Relaxed surfaces of BaPtIn2 (Cmcm)

Miller indices refer to the conventional cell with roughly a = 4.6 Å, b = 11.6 Å, c = 8.1 Å. A slab's termination, or an adsorbate's site, needn't be the most stable one. Unless it was free, the lattice is the bulk crystal's, which may come from another functional.

A (010) slab (6 Ba, 12 In and 6 Pt atoms), relaxed in r2SCAN:
24
Lattice="4.531 0 0 0 8.0762 0 0 0 32.3809" pbc="T T F"
Ba 0 6.057 8.139
In 2.266 0.503 9.273
In 2.266 3.535 9.273
Pt 0 2.019 10.064
Pt 2.266 6.057 10.638
In 0 4.482 11.344
In 0 7.633 11.344
Ba 2.266 2.019 12.665
Ba 2.266 6.057 13.854
In 0 0.459 15.188
In 0 3.579 15.188
Pt 2.266 2.019 15.89
Pt 0 6.057 16.491
In 2.266 4.497 17.193
In 2.266 7.617 17.193
Ba 0 2.019 18.527
Ba 0 6.057 19.716
In 2.266 0.443 21.037
In 2.266 3.595 21.037
Pt 0 2.019 21.743
Pt 2.266 6.057 22.316
In 0 4.541 23.108
In 0 7.573 23.108
Ba 2.266 2.019 24.242

A (112) slab (8 Ba, 16 In and 8 Pt atoms), relaxed in r2SCAN:
32
Lattice="6.3391 0 0 3.2387 11.6986 0 0 0 26.203" pbc="T T F"
In 3.376 1.418 7.873
Ba 5.965 4.139 8.281
In 5.342 7.956 8.508
Ba 8.63 9.876 8.481
Pt 5.607 10.672 8.536
In 2.9 6.173 8.793
Pt 2.527 3.501 9.458
In 0.927 1.058 9.65
Pt 3.85 7.695 11.016
In 5.338 10.026 11.085
Ba 4.119 1.297 11.476
In 3.853 4.905 11.456
Ba 6.987 6.799 11.637
In 1.002 3.238 11.776
Pt 0.802 0.443 12.404
In 8.871 9.724 12.426
Pt 2.299 4.584 13.799
In 3.807 7.002 13.777
In 2.099 1.79 14.427
Ba 5.691 9.927 14.566
In 5.586 0.123 14.747
Ba 5.321 3.731 14.727
In 7.34 6.7 15.118
Pt 8.829 9.032 15.187
In 2.173 3.97 16.554
Pt 0.573 1.527 16.745
In 3.439 10.553 17.41
Pt 7.071 6.055 17.667
Ba 4.048 6.85 17.722
In 7.336 8.77 17.695
Ba 3.474 0.889 17.922
In 6.064 3.61 18.33

A (041) slab (8 Ba, 16 In and 8 Pt atoms), relaxed in r2SCAN:
32
Lattice="4.531 0 0 2.2655 17.2032 0 0 0 25.6783" pbc="T T F"
In 2.266 15.824 8.104
In 2.266 2.818 8.245
Ba 4.531 10.218 8.511
Pt 4.531 1.35 8.653
Ba 4.531 5.566 8.863
In 2.266 12.912 8.937
Pt 4.531 14.568 9.175
In 2.266 0.086 9.553
In 2.266 8.076 10.372
Pt 2.266 10.883 10.888
In 4.531 12.679 11.172
Ba 4.531 2.365 11.545
In 2.266 5.135 11.708
Pt 4.531 6.835 11.712
Ba 2.266 15.46 11.728
In 4.531 9.627 12.042
In 2.266 0.561 13.636
Pt 2.266 3.352 13.966
In 4.531 5.052 13.97
Ba 2.266 11.93 13.951
Ba 2.266 7.822 14.133
In 4.531 14.712 14.506
Pt 2.266 16.507 14.79
In 4.531 2.111 15.307
In 4.531 10.102 16.126
Pt 4.531 12.823 16.503
In 2.266 14.479 16.741
Ba 2.266 4.621 16.815
Pt 2.266 8.838 17.026
Ba 4.531 17.172 17.168
In 4.531 7.37 17.433
In 2.266 11.567 17.574

A (130) slab (8 Ba, 16 In and 8 Pt atoms), relaxed in r2SCAN:
32
Lattice="8.0762 0 0 0 9.0136 0 0 0 26.6647" pbc="T T F"
Ba 6.057 3.925 8.425
Pt 6.057 7.215 8.369
In 4.449 0.387 8.835
In 7.665 0.387 8.835
In 0.531 6.435 8.789
In 3.507 6.435 8.789
Ba 2.019 2.997 9.333
Pt 2.019 8.534 9.903
Pt 6.057 1.726 10.805
Ba 6.057 7.195 11.413
In 0.45 0.817 11.844
In 3.589 0.817 11.844
In 4.482 3.875 11.803
In 7.632 3.875 11.803
Ba 2.019 6.472 12.382
Pt 2.019 2.985 12.807
Pt 6.057 5.084 13.858
Ba 6.057 1.598 14.283
In 4.488 7.252 14.821
In 7.627 7.252 14.821
In 0.444 4.194 14.861
In 3.594 4.194 14.861
Ba 2.019 0.874 15.252
Pt 2.019 6.343 15.86
Pt 6.057 8.549 16.762
Ba 6.057 5.072 17.332
In 0.411 7.682 17.83
In 3.627 7.682 17.83
In 4.569 1.634 17.875
In 7.545 1.634 17.875
Ba 2.019 4.144 18.239
Pt 2.019 0.854 18.296
